Relaxed structures: Fm-3m Au(100) on P3m1 CuScS2(11-20)

9 cells of Au(100) on 2 of CuScS2(11-20), with [01-1] along [1-101]; the film is strained by +4.6% and −3.0% in the plane and −1.1% along its normal. The learned potential PET-MAD placed the film on the substrate, for up to three pairs of terminations. DFT then relaxed up to 6 Å on each side of the interface, with the rest of the substrate held and the rest of the film rigid, and the same atoms of each slab alone.

The interface (Au54Cu24S48Sc24), relaxed in r2SCAN+rVV10:
150
Lattice="5.9824 6.4514 0 -5.9824 6.4514 0 0 0 46.08" pbc="T T F"
S 2.244 3.056 6.52
S 2.244 9.508 6.52
S -1.03 5.465 6.594
S 4.952 5.466 6.594
Sc -2.444 7.496 6.969
Sc 3.538 7.496 6.969
Cu 0.232 3.691 7.181
Cu 0.232 10.143 7.181
Sc -2.484 4.257 8.349
Sc 3.498 4.257 8.349
S -0.861 2.169 8.517
Cu -0.111 6.39 8.467
Cu 5.872 6.39 8.467
S -0.861 8.62 8.517
S -3.842 6.4 8.606
S 2.14 6.4 8.606
Cu -0.035 3.249 10.406
S 2.211 3.226 10.373
S -0.929 5.377 10.397
Sc -2.447 7.525 10.449
Sc 3.535 7.525 10.449
Cu -0.035 9.701 10.406
S 2.211 9.678 10.373
S -0.929 11.828 10.397
S -0.899 2.151 12.246
Sc -2.453 4.301 12.246
Sc 3.53 4.301 12.246
S -3.802 6.451 12.246
Cu -0.07 6.451 12.246
S 2.18 6.451 12.246
Cu 5.912 6.451 12.246
S -0.899 8.602 12.246
Cu -0.07 3.226 14.109
S 2.18 3.226 14.109
S -0.899 5.376 14.109
Sc -2.453 7.527 14.109
Sc 3.53 7.527 14.109
Cu -0.07 9.677 14.109
S 2.18 9.677 14.109
S -0.899 11.828 14.109
S -0.899 2.151 15.971
Sc -2.453 4.301 15.971
Sc 3.53 4.301 15.971
S -3.802 6.451 15.971
Cu -0.07 6.451 15.971
S 2.18 6.451 15.971
Cu 5.912 6.451 15.971
S -0.899 8.602 15.971
Cu -0.07 3.226 17.834
S 2.18 3.226 17.834
S -0.899 5.376 17.834
Sc -2.453 7.527 17.834
Sc 3.53 7.527 17.834
Cu -0.07 9.677 17.834
S 2.18 9.677 17.834
S -0.899 11.828 17.834
S -0.899 2.151 19.696
Sc -2.453 4.301 19.696
Sc 3.53 4.301 19.696
S -3.802 6.451 19.696
Cu -0.07 6.451 19.696
S 2.18 6.451 19.696
Cu 5.912 6.451 19.696
S -0.899 8.602 19.696
Cu -0.07 3.226 21.558
S 2.18 3.226 21.558
S -0.899 5.376 21.558
Sc -2.453 7.527 21.558
Sc 3.53 7.527 21.558
Cu -0.07 9.677 21.558
S 2.18 9.677 21.558
S -0.899 11.828 21.558
S -0.894 2.145 23.397
Sc -2.441 4.308 23.371
Sc 3.537 4.297 23.406
S -3.791 6.446 23.419
S 2.19 6.44 23.419
Cu 5.923 6.445 23.425
Cu -0.062 6.464 23.404
S -0.914 8.6 23.407
Cu -0.045 3.26 25.231
S 2.165 9.622 25.2
S 2.193 3.246 25.296
S -0.873 5.405 25.3
Sc 3.565 7.517 25.29
Cu -0.073 9.698 25.254
S -0.87 11.848 25.32
Sc -2.462 7.528 25.351
Sc -2.413 4.215 26.91
S -0.891 2.195 27.022
Sc 3.589 4.327 27.074
S -3.801 6.28 27.107
Cu -0.017 6.601 27.059
S -0.958 8.658 27.08
Cu -0.063 0.071 27.216
S 2.203 6.461 27.197
Au -1.109 3.239 29.338
Au 0.865 5.236 29.292
Au 2.902 7.584 29.337
Au 4.942 5.335 29.378
Au -3.017 5.409 29.387
Au -1.021 7.526 29.429
Au 0.991 9.757 29.404
Au 0.92 1.096 29.498
Au 2.884 3.202 29.526
Au 0.857 3.212 31.438
Au -1.046 5.38 31.369
Au 2.887 5.394 31.385
Au 0.955 7.506 31.399
Au 4.858 7.503 31.404
Au -1.019 9.668 31.432
Au 2.938 9.664 31.387
Au 0.946 11.839 31.45
Au -3.034 7.507 31.456
Au 2.918 3.221 33.425
Au -3.028 5.362 33.44
Au 0.916 5.353 33.434
Au 4.901 5.354 33.428
Au 0.955 9.676 33.445
Au 0.912 1.067 33.452
Au -1.091 3.215 33.451
Au -1.046 7.525 33.456
Au 2.912 7.511 33.451
Au 0.928 3.212 35.468
Au -1.067 5.362 35.468
Au 2.922 5.362 35.468
Au -3.061 7.513 35.468
Au 0.928 7.513 35.468
Au 4.916 7.513 35.468
Au -1.066 9.663 35.468
Au 2.922 9.663 35.468
Au 0.928 11.814 35.468
Au 0.926 1.053 37.512
Au -1.068 3.204 37.512
Au 2.921 3.204 37.512
Au -3.062 5.354 37.512
Au 0.926 5.354 37.512
Au 4.915 5.354 37.512
Au -1.068 7.505 37.512
Au 2.921 7.505 37.512
Au 0.927 9.655 37.512
Au 0.927 3.205 39.529
Au -1.067 5.356 39.529
Au 2.921 5.356 39.529
Au -3.061 7.506 39.529
Au 0.927 7.506 39.529
Au 4.915 7.506 39.529
Au -1.067 9.657 39.529
Au 2.921 9.657 39.529
Au 0.927 11.807 39.529

The strained slab of Fm-3m Au(100) alone (Au54), relaxed in r2SCAN+rVV10:
54
Lattice="5.9824 6.4514 0 -5.9824 6.4514 0 0 0 24" pbc="T T F"
Au 0.923 1.061 7.014
Au -1.071 3.212 7.014
Au 2.917 3.212 7.014
Au -3.065 5.362 7.014
Au 0.923 5.362 7.014
Au 4.911 5.362 7.014
Au -1.071 7.513 7.014
Au 2.917 7.513 7.014
Au 0.923 9.663 7.014
Au 0.923 3.212 8.983
Au -1.071 5.362 8.983
Au 2.917 5.362 8.983
Au -3.065 7.513 8.983
Au 0.923 7.513 8.983
Au 4.911 7.513 8.983
Au -1.071 9.663 8.983
Au 2.917 9.663 8.983
Au 0.923 11.814 8.983
Au 0.923 1.062 10.996
Au -1.071 3.212 10.996
Au 2.917 3.212 10.996
Au -3.065 5.363 10.996
Au 0.923 5.363 10.996
Au 4.911 5.363 10.996
Au -1.071 7.513 10.996
Au 2.917 7.513 10.996
Au 0.923 9.664 10.996
Au 0.923 3.212 13.015
Au -1.071 5.363 13.015
Au 2.917 5.363 13.015
Au -3.065 7.513 13.015
Au 0.923 7.513 13.015
Au 4.911 7.513 13.015
Au -1.071 9.664 13.015
Au 2.917 9.664 13.015
Au 0.923 11.814 13.015
Au 0.922 1.054 15.06
Au -1.072 3.204 15.06
Au 2.916 3.204 15.06
Au -3.066 5.354 15.06
Au 0.922 5.354 15.06
Au 4.91 5.354 15.06
Au -1.072 7.505 15.06
Au 2.916 7.505 15.06
Au 0.922 9.655 15.06
Au 0.922 3.206 17.076
Au -1.072 5.356 17.076
Au 2.917 5.356 17.076
Au -3.066 7.507 17.076
Au 0.922 7.507 17.076
Au 4.911 7.507 17.076
Au -1.072 9.657 17.076
Au 2.917 9.657 17.076
Au 0.922 11.808 17.076
